Relaxed surfaces of SrO2H (C2/m)

Miller indices refer to the conventional cell with roughly a = 6.6 Å, b = 4.0 Å, c = 8.7 Å, beta = 110.1°. A slab's termination, or an adsorbate's site, needn't be the most stable one. Unless it was free, the lattice is the bulk crystal's, which may come from another functional.

A (001) slab (4 H, 8 O and 4 Sr atoms), relaxed in r2SCAN:
16
Lattice="3.8947 0 0 -1.8096 3.4488 0 0 0 31.1716" pbc="T T F"
H 0.398 2.114 7.71
O 0.448 2.084 8.668
Sr 2.404 0.901 9.799
O -1.368 3.182 10.945
O 3.458 0.264 12.026
Sr -0.313 2.544 13.171
O 1.645 1.36 14.309
H 1.669 1.346 15.271
H 3.497 0.24 15.9
O 3.521 0.226 16.863
Sr -0.225 2.491 18.001
O 1.708 1.322 19.146
O 0.829 1.853 20.227
Sr 2.762 0.685 21.373
O -0.986 2.951 22.503
H -0.937 2.921 23.461
